Relaxed crystal structures

Nd4Te3 (I-43d), relaxed in r2SCAN+rVV10:
{"group": "I-43d", "cell": {"a": 9.385}, "sites": [["Nd", "16c", 0.0713, 0.0713, 0.0713], ["Te", "12a", 0.375, 0, 0.25]]}

Sc4C3 (I-43d), relaxed in r2SCAN+rVV10:
{"group": "I-43d", "cell": {"a": 7.183}, "sites": [["Sc", "16c", 0.0499, 0.0499, 0.0499], ["C", "12a", 0.375, 0, 0.25]]}

Ta4H3 (I-43d), relaxed in r2SCAN+rVV10:
{"group": "I-43d", "cell": {"a": 6.804}, "sites": [["Ta", "16c", 0.001, 0.001, 0.001], ["H", "12a", 0.375, 0, 0.25]]}

La4Rh3 (I-43d), relaxed in r2SCAN+rVV10:
{"group": "I-43d", "cell": {"a": 8.929}, "sites": [["La", "16c", 0.0551, 0.0551, 0.0551], ["Rh", "12a", 0.375, 0, 0.25]]}

La4Ir3 (I-43d), relaxed in r2SCAN+rVV10:
{"group": "I-43d", "cell": {"a": 8.93}, "sites": [["La", "16c", 0.0585, 0.0585, 0.0585], ["Ir", "12a", 0.375, 0, 0.25]]}

La4Ge3 (I-43d), relaxed in r2SCAN+rVV10:
{"group": "I-43d", "cell": {"a": 9.346}, "sites": [["La", "16c", 0.0666, 0.0666, 0.0666], ["Ge", "12a", 0.375, 0, 0.25]]}

La4Ni3 (I-43d), relaxed in PBEsol:
{"group": "I-43d", "cell": {"a": 8.71}, "sites": [["La", "16c", 0.0551, 0.0551, 0.0551], ["Ni", "12a", 0.375, 0, 0.25]]}

Ba4As3 (I-43d), relaxed in PBEsol:
{"group": "I-43d", "cell": {"a": 9.811}, "sites": [["Ba", "16c", 0.0712, 0.0712, 0.0712], ["As", "12a", 0.375, 0, 0.25]]}

Ba4Bi3 (I-43d), relaxed in r2SCAN+rVV10:
{"group": "I-43d", "cell": {"a": 10.593}, "sites": [["Ba", "16c", 0.0734, 0.0734, 0.0734], ["Bi", "12a", 0.375, 0, 0.25]]}

Ba4Bi3 (I-43d), relaxed in PBEsol:
{"group": "I-43d", "cell": {"a": 10.489}, "sites": [["Ba", "16c", 0.0735, 0.0735, 0.0735], ["Bi", "12a", 0.375, 0, 0.25]]}

Sr4Bi3 (I-43d), relaxed in r2SCAN+rVV10:
{"group": "I-43d", "cell": {"a": 10.104}, "sites": [["Sr", "16c", 0.0731, 0.0731, 0.0731], ["Bi", "12a", 0.375, 0, 0.25]]}

Ba4Sb3 (I-43d), relaxed in r2SCAN+rVV10:
{"group": "I-43d", "cell": {"a": 10.444}, "sites": [["Ba", "16c", 0.0736, 0.0736, 0.0736], ["Sb", "12a", 0.375, 0, 0.25]]}

Ra4Sb3 (I-43d), relaxed in PBEsol:
{"group": "I-43d", "cell": {"a": 10.623}, "sites": [["Ra", "16c", 0.0736, 0.0736, 0.0736], ["Sb", "12a", 0.375, 0, 0.25]]}

Ra4Bi3 (I-43d), relaxed in r2SCAN+rVV10:
{"group": "I-43d", "cell": {"a": 10.895}, "sites": [["Ra", "16c", 0.0735, 0.0735, 0.0735], ["Bi", "12a", 0.375, 0, 0.25]]}

Yb4As3 (I-43d), relaxed in r2SCAN:
{"group": "I-43d", "cell": {"a": 8.753}, "sites": [["Yb", "16c", 0.0678, 0.0678, 0.0678], ["As", "12a", 0.375, 0, 0.25]]}

La4Si3 (I-43d), relaxed in r2SCAN+rVV10:
{"group": "I-43d", "cell": {"a": 9.301}, "sites": [["La", "16c", 0.0675, 0.0675, 0.0675], ["Si", "12a", 0.375, 0, 0.25]]}

Ac4Si3 (I-43d), relaxed in r2SCAN+rVV10:
{"group": "I-43d", "cell": {"a": 9.697}, "sites": [["Ac", "16c", 0.0651, 0.0651, 0.0651], ["Si", "12a", 0.375, 0, 0.25]]}

Y4Si3 (I-43d), relaxed in r2SCAN+rVV10:
{"group": "I-43d", "cell": {"a": 8.77}, "sites": [["Y", "16c", 0.0661, 0.0661, 0.0661], ["Si", "12a", 0.375, 0, 0.25]]}
